Relaxed point defects in Ti4ZnN2 (P63/mmc)

Each is one defect in a periodic cell, named by the atoms that it adds and removes. Nearby atoms may have rearranged, and its site needn't be the most stable one. Unless it was free, the lattice is the bulk crystal's, which may come from another functional.

One N vacancy (N35Ti72Zn18, net moment 3.1 μB), relaxed in r2SCAN:
125
Lattice="-9.0026 0 0 4.5013 -7.7965 0 0 0 22.8775" pbc="T T T"
Ti -1.508 -6.068 1.24
Ti 1.508 -6.068 1.24
Ti -4.501 -5.996 1.156
Ti -5.992 -3.459 1.221
Ti -3.011 -3.459 1.221
Ti 0 -3.456 1.24
Ti -7.444 -0.9 1.156
Ti -4.501 -0.878 1.221
Ti -1.559 -0.9 1.156
N -1.502 -7.792 2.39
N 1.502 -7.792 2.39
N -2.998 -5.201 2.39
N 0 -5.198 2.399
N 2.998 -5.201 2.39
N -4.501 -2.599 2.407
N -1.496 -2.6 2.39
N 1.496 -2.6 2.39
Ti -2.993 -6.926 3.522
Ti 0 -6.937 3.509
Ti 2.993 -6.926 3.522
Ti -4.501 -4.355 3.506
Ti -1.506 -4.328 3.509
Ti 1.506 -4.328 3.509
Ti -6.022 -1.721 3.506
Ti -2.981 -1.721 3.506
Ti 0 -1.742 3.522
Zn -4.501 -6.061 5.723
Zn -1.499 -6.063 5.713
Zn 1.499 -6.063 5.713
Zn -6.005 -3.467 5.712
Zn -2.998 -3.467 5.712
Zn 0 -3.466 5.713
Zn -7.5 -0.868 5.723
Zn -4.501 -0.863 5.712
Zn -1.503 -0.868 5.723
Ti -3.001 -6.93 7.924
Ti 0 -6.931 7.918
Ti 3.001 -6.93 7.924
Ti -4.501 -4.332 7.921
Ti -1.501 -4.331 7.918
Ti 1.501 -4.331 7.918
Ti -6.002 -1.732 7.921
Ti -3 -1.732 7.921
Ti 0 -1.732 7.924
N -3 -5.197 9.046
N 0 -5.198 9.042
N 3 -5.197 9.046
N -4.501 -2.599 9.045
N -1.501 -2.599 9.046
N 1.501 -2.599 9.046
N -6.001 0 9.046
N -3.001 0 9.046
N 0 0 9.048
Ti -4.501 -6.063 10.224
Ti -1.499 -6.063 10.221
Ti 1.499 -6.063 10.221
Ti -6.002 -3.465 10.222
Ti -3 -3.465 10.222
Ti 0 -3.467 10.221
Ti -7.501 -0.867 10.224
Ti -4.501 -0.866 10.222
Ti -1.501 -0.867 10.224
Ti -3.002 -6.931 12.659
Ti 0 -6.931 12.655
Ti 3.002 -6.931 12.659
Ti -4.501 -4.331 12.658
Ti -1.501 -4.331 12.655
Ti 1.501 -4.331 12.655
Ti -6.002 -1.733 12.658
Ti -3.001 -1.733 12.658
Ti 0 -1.731 12.659
N -3.001 -5.198 13.834
N 0 -5.198 13.83
N 3.001 -5.198 13.834
N -4.501 -2.599 13.835
N -1.5 -2.599 13.834
N 1.5 -2.599 13.834
N -6.002 0 13.834
N -3.001 0 13.834
N 0 0 13.837
Ti -4.501 -6.064 14.959
Ti -1.499 -6.063 14.954
Ti 1.499 -6.063 14.954
Ti -6.002 -3.466 14.958
Ti -3 -3.466 14.958
Ti 0 -3.466 14.954
Ti -7.502 -0.866 14.959
Ti -4.501 -0.865 14.958
Ti -1.5 -0.866 14.959
Zn -2.988 -6.923 17.159
Zn 0 -6.924 17.164
Zn 2.988 -6.923 17.159
Zn -4.501 -4.326 17.157
Zn -1.495 -4.334 17.164
Zn 1.495 -4.334 17.164
Zn -5.997 -1.735 17.157
Zn -3.006 -1.735 17.157
Zn 0 -1.748 17.159
Ti -4.501 -6.062 19.352
Ti -1.495 -6.061 19.378
Ti 1.495 -6.061 19.378
Ti -6.003 -3.466 19.361
Ti -3 -3.466 19.361
Ti 0 -3.471 19.378
Ti -7.5 -0.867 19.352
Ti -4.501 -0.865 19.361
Ti -1.502 -0.867 19.352
N -5.999 -5.198 20.481
N -3.004 -5.198 20.481
N 0 -5.198 20.51
N -7.501 -2.596 20.481
N -4.501 -2.599 20.479
N -1.502 -2.596 20.481
N -6.003 -0.002 20.481
N -2.999 -0.002 20.481
N 0 0 20.469
Ti -3.01 -6.935 21.648
Ti 3.01 -6.935 21.648
Ti 0 -1.722 21.648
Ti 0 -6.95 21.683
Ti -4.501 -4.324 21.668
Ti -1.517 -4.322 21.683
Ti 1.517 -4.322 21.683
Ti -5.996 -1.736 21.668
Ti -3.007 -1.736 21.668
